Relaxed surfaces of HfTiZnN (Cmcm)

Miller indices refer to the conventional cell with roughly a = 3.1 Å, b = 16.7 Å, c = 4.2 Å. A slab's termination, or an adsorbate's site, needn't be the most stable one. Unless it was free, the lattice is the bulk crystal's, which may come from another functional.

A (010) slab with F added as an adsorbate (FHf16N16Ti16Zn16), relaxed in r2SCAN with the first 32 atoms held:
65
Lattice="6.2783 4.1642 0 -6.2783 4.1642 0 0 0 30.3584" pbc="T T F"
Zn 0 1.041 6.227
Zn -3.139 5.205 6.227
Zn 0 5.205 6.227
Zn 3.139 5.205 6.227
Hf -4.709 3.123 7.383
Hf -1.57 3.123 7.383
Hf 1.57 3.123 7.383
Hf 4.709 3.123 7.383
N -3.139 3.123 8.93
N 0 3.123 8.93
N 3.139 3.123 8.93
N 0 7.287 8.93
Ti 0 1.041 9.146
Ti -3.139 5.205 9.146
Ti 0 5.205 9.146
Ti 3.139 5.205 9.146
Ti -4.709 3.123 10.358
Ti -1.57 3.123 10.358
Ti 1.57 3.123 10.358
Ti 4.709 3.123 10.358
N -1.57 1.041 10.569
N 1.57 1.041 10.569
N -1.57 5.205 10.569
N 1.57 5.205 10.569
Hf 0 1.041 12.106
Hf -3.139 5.205 12.106
Hf 0 5.205 12.106
Hf 3.139 5.205 12.106
Zn -4.709 3.123 13.26
Zn -1.57 3.123 13.26
Zn 1.57 3.123 13.26
Zn 4.709 3.123 13.26
Zn -4.701 5.205 14.599
Zn -1.575 5.205 14.6
Zn 1.575 5.205 14.6
Zn 4.701 5.205 14.599
Hf 0 3.121 15.75
Hf -3.142 3.123 15.753
Hf 3.142 3.123 15.753
Hf 0 7.289 15.753
N -1.57 3.124 17.288
N 1.57 3.124 17.288
N -1.564 7.284 17.293
N 1.564 7.284 17.293
Ti -1.569 1.041 17.505
Ti 1.569 1.041 17.505
Ti -1.572 5.204 17.507
Ti 1.572 5.204 17.507
Ti -3.139 3.12 18.7
Ti 0 3.12 18.701
Ti 3.139 3.12 18.7
Ti 0 7.29 18.705
N -3.127 5.204 18.905
N 0 5.204 18.945
N 3.127 5.204 18.905
N 0 1.043 18.957
Hf -1.595 1.067 20.465
Hf 1.595 1.067 20.465
Hf -1.607 5.16 20.481
Hf 1.607 5.16 20.481
Zn -3.177 3.114 21.617
Zn 3.177 3.114 21.617
Zn 0 7.05 21.663
Zn 0 3.349 21.768
F 0 1.037 21.992

A (010) slab with F added as an adsorbate (FHf16N16Ti16Zn16), relaxed in r2SCAN with the first 32 atoms held:
65
Lattice="6.2783 4.1642 0 -6.2783 4.1642 0 0 0 30.3584" pbc="T T F"
Zn 0 1.041 6.227
Zn -3.139 5.205 6.227
Zn 0 5.205 6.227
Zn 3.139 5.205 6.227
Hf -4.709 3.123 7.383
Hf -1.57 3.123 7.383
Hf 1.57 3.123 7.383
Hf 4.709 3.123 7.383
N -3.139 3.123 8.93
N 0 3.123 8.93
N 3.139 3.123 8.93
N 0 7.287 8.93
Ti 0 1.041 9.146
Ti -3.139 5.205 9.146
Ti 0 5.205 9.146
Ti 3.139 5.205 9.146
Ti -4.709 3.123 10.358
Ti -1.57 3.123 10.358
Ti 1.57 3.123 10.358
Ti 4.709 3.123 10.358
N -1.57 1.041 10.569
N 1.57 1.041 10.569
N -1.57 5.205 10.569
N 1.57 5.205 10.569
Hf 0 1.041 12.106
Hf -3.139 5.205 12.106
Hf 0 5.205 12.106
Hf 3.139 5.205 12.106
Zn -4.709 3.123 13.26
Zn -1.57 3.123 13.26
Zn 1.57 3.123 13.26
Zn 4.709 3.123 13.26
Zn 1.57 1.043 14.596
Zn -1.56 5.206 14.599
Zn 1.57 5.204 14.603
Zn 4.699 5.206 14.6
Hf -3.142 3.136 15.752
Hf 0.001 3.111 15.759
Hf 3.14 3.11 15.76
Hf 0.003 7.299 15.752
N -4.709 3.134 17.287
N -1.574 3.123 17.294
N 1.57 3.12 17.29
N -1.565 7.288 17.296
Ti -1.563 1.043 17.486
Ti -4.708 5.205 17.525
Ti -1.574 5.206 17.486
Ti 1.57 5.207 17.487
Ti -3.147 3.128 18.716
Ti 0.011 3.117 18.728
Ti 3.128 3.118 18.73
Ti 0.007 7.291 18.717
N 0.027 1.036 18.935
N -3.164 5.201 18.937
N -0.008 5.199 18.903
N 3.149 5.201 18.902
Hf -1.562 5.182 20.427
Hf 1.571 5.224 20.42
Hf 4.703 5.198 20.424
Hf 1.57 1.156 20.604
Zn -2.992 3.11 21.612
Zn -0.145 7.278 21.598
Zn -0.244 3.209 21.726
Zn 3.4 3.208 21.715
F 1.559 2.104 22.438
